Relaxed structures: Ge/Si0.875Ge0.125 on Si0.3125Ge0.6875(001)

Each layer is strained to the substrate's lattice, and an alloy is one quasirandom cell.

Bulk Si0.875Ge0.125, strained in its (001) plane (4 Ge and 28 Si atoms), relaxed in r2SCAN+rVV10:
32
Lattice="7.8941 0 0 0 7.8941 0 0 0 10.7163" pbc="T T T"
Si 0.004 0 0.668
Si 0.008 3.948 0.674
Si 3.939 3.968 0.701
Si 3.943 7.874 0.695
Si 1.966 3.951 2.015
Si 5.928 3.955 2.01
Si 1.966 7.89 2.014
Si 5.928 7.887 2.009
Si 1.949 1.977 3.323
Si 5.945 1.973 3.328
Si 1.97 5.917 3.35
Si 5.925 5.921 3.355
Si 0.007 1.976 4.676
Ge 3.939 1.977 4.678
Si 0.004 5.917 4.684
Si 3.943 5.917 4.686
Si 0.004 3.947 6.017
Si 3.943 3.967 6.044
Si 0.029 7.893 5.997
Si 3.919 7.873 6.023
Ge 5.928 0.019 7.346
Si 5.928 3.93 7.348
Si 1.966 3.953 7.368
Si 1.966 7.887 7.367
Si 1.949 1.974 8.686
Si 5.945 1.999 8.706
Si 1.969 5.92 8.713
Ge 5.924 5.894 8.735
Si 0.004 1.978 10.049
Ge 3.943 1.978 10.05
Si 0.029 5.917 10.072
Si 3.918 5.917 10.074

A superlattice of the two layers (53 Ge and 43 Si atoms), relaxed in r2SCAN:
96
Lattice="7.8941 0 0 0 7.8941 0 0 0 33.1827" pbc="T T T"
Ge 7.893 0.001 0.691
Ge 7.893 3.947 0.689
Ge 3.948 3.973 0.709
Ge 3.948 7.869 0.71
Ge 1.969 3.951 2.131
Ge 5.925 3.951 2.132
Ge 1.969 7.891 2.131
Ge 5.925 7.891 2.132
Ge 1.973 1.974 3.555
Ge 5.921 1.974 3.556
Ge 1.97 5.921 3.561
Ge 5.925 5.921 3.562
Ge 0 1.974 4.985
Ge 3.947 1.974 4.984
Ge 0 5.92 4.992
Ge 3.947 5.92 4.986
Ge 0 0.001 6.416
Ge 3.947 0 6.414
Ge 0 3.945 6.417
Ge 3.947 3.947 6.415
Ge 1.974 0 7.844
Ge 5.92 0 7.844
Ge 1.974 3.947 7.844
Ge 5.92 3.947 7.844
Ge 1.974 1.973 9.272
Ge 5.921 1.973 9.272
Ge 1.974 5.92 9.272
Ge 5.921 5.92 9.272
Ge 0 1.973 10.701
Ge 3.947 1.973 10.7
Ge 0 5.92 10.7
Ge 3.947 5.92 10.701
Ge 0.001 -0.001 12.13
Ge 3.947 0 12.129
Ge 0.001 3.947 12.13
Ge 3.947 3.946 12.129
Ge 1.975 0.001 13.559
Ge 5.92 0.001 13.558
Ge 1.974 3.946 13.559
Ge 5.92 3.946 13.558
Ge 1.975 1.973 14.99
Ge 5.919 1.973 14.989
Ge 1.976 5.921 14.985
Ge 5.919 5.921 14.984
Ge 3.948 1.972 16.423
Ge 7.893 1.972 16.421
Ge 3.948 5.921 16.421
Ge 7.893 5.921 16.411
Si 3.95 3.949 17.795
Si 7.891 3.953 17.786
Si 3.948 7.892 17.798
Si 7.893 7.888 17.79
Si 1.97 3.953 19.104
Si 5.924 3.951 19.119
Si 1.97 7.888 19.113
Si 5.924 7.889 19.119
Si 1.949 1.979 20.418
Si 5.944 1.973 20.437
Si 1.973 5.915 20.45
Si 5.922 5.92 20.46
Si 0.01 1.977 21.778
Ge 3.937 1.977 21.781
Si 0.004 5.916 21.783
Si 3.943 5.916 21.791
Si 0.005 3.948 23.12
Si 3.942 3.967 23.149
Si 0.03 7.892 23.098
Si 3.918 7.873 23.127
Ge 5.928 0.019 24.449
Si 5.928 3.93 24.451
Si 1.966 3.954 24.473
Si 1.966 7.887 24.472
Si 1.949 1.974 25.79
Si 5.945 1.999 25.811
Si 1.969 5.92 25.818
Ge 5.924 5.894 25.84
Si 0.005 1.979 27.153
Ge 3.942 1.979 27.157
Si 0.03 5.917 27.178
Si 3.917 5.917 27.18
Si 0.004 0.001 28.488
Si 0.01 3.948 28.497
Si 3.937 3.969 28.525
Si 3.942 7.874 28.516
Si 1.965 3.95 29.846
Si 5.929 3.956 29.827
Si 1.965 7.891 29.835
Si 5.929 7.886 29.826
Si 5.947 1.973 31.139
Si 1.946 1.972 31.154
Si 1.967 5.923 31.177
Si 5.927 5.921 31.171
Ge 3.949 1.973 32.49
Si 7.891 1.973 32.494
Si 3.948 5.922 32.492
Si 7.893 5.921 32.502
